Relaxed crystal structures

Na13Y3C2P2 (P4/mmm), relaxed in r2SCAN:
{"group": "P4/mmm", "cell": {"a": 3.873, "c": 42.123}, "sites": [["Y", "1a", 0, 0, 0], ["C", "2h", 0.5, 0.5, 0.0153], ["Y", "2h", 0.5, 0.5, 0.0702], ["P", "2g", 0, 0, 0.0726], ["Na", "2g", 0, 0, 0.1399], ["Na", "2h", 0.5, 0.5, 0.2011], ["Na", "2g", 0, 0, 0.2611], ["Na", "2h", 0.5, 0.5, 0.3205], ["Na", "2g", 0, 0, 0.3805], ["Na", "2h", 0.5, 0.5, 0.44], ["Na", "1b", 0, 0, 0.5]]}

Na13Ca3C2P2 (P4/mmm), relaxed in r2SCAN:
{"group": "P4/mmm", "cell": {"a": 3.991, "c": 41.219}, "sites": [["Ca", "1a", 0, 0, 0], ["C", "2h", 0.5, 0.5, 0.0152], ["Ca", "2h", 0.5, 0.5, 0.0748], ["P", "2g", 0, 0, 0.0787], ["Na", "2g", 0, 0, 0.1446], ["Na", "2h", 0.5, 0.5, 0.2092], ["Na", "2g", 0, 0, 0.2669], ["Na", "2h", 0.5, 0.5, 0.3249], ["Na", "2g", 0, 0, 0.3836], ["Na", "2h", 0.5, 0.5, 0.4419], ["Na", "1b", 0, 0, 0.5]]}

Na11Lu5C2P2 (P-3m1), relaxed in r2SCAN:
{"group": "P-3m1", "cell": {"a": 3.693, "c": 49.683}, "sites": [["Lu", "1a", 0, 0, 0], ["P", "2d", "1/3", "2/3", 0.0332], ["Lu", "2d", "2/3", "1/3", 0.0664], ["C", "2c", 0, 0, 0.0971], ["Lu", "2d", "1/3", "2/3", 0.1175], ["Na", "2d", "2/3", "1/3", 0.1853], ["Na", "2d", "1/3", "2/3", 0.2494], ["Na", "2c", 0, 0, 0.3123], ["Na", "2d", "2/3", "1/3", 0.3748], ["Na", "2d", "1/3", "2/3", 0.4375], ["Na", "1b", 0, 0, 0.5]]}

Na13Ac3C2P2 (P4/mmm), relaxed in r2SCAN:
{"group": "P4/mmm", "cell": {"a": 4.318, "c": 36.839}, "sites": [["Ac", "1a", 0, 0, 0], ["C", "2h", 0.5, 0.5, 0.0174], ["Ac", "2h", 0.5, 0.5, 0.0885], ["P", "2g", 0, 0, 0.0873], ["Na", "2g", 0, 0, 0.165], ["Na", "2h", 0.5, 0.5, 0.2228], ["Na", "2g", 0, 0, 0.2778], ["Na", "2h", 0.5, 0.5, 0.333], ["Na", "2g", 0, 0, 0.3885], ["Na", "2h", 0.5, 0.5, 0.4446], ["Na", "1b", 0, 0, 0.5]]}
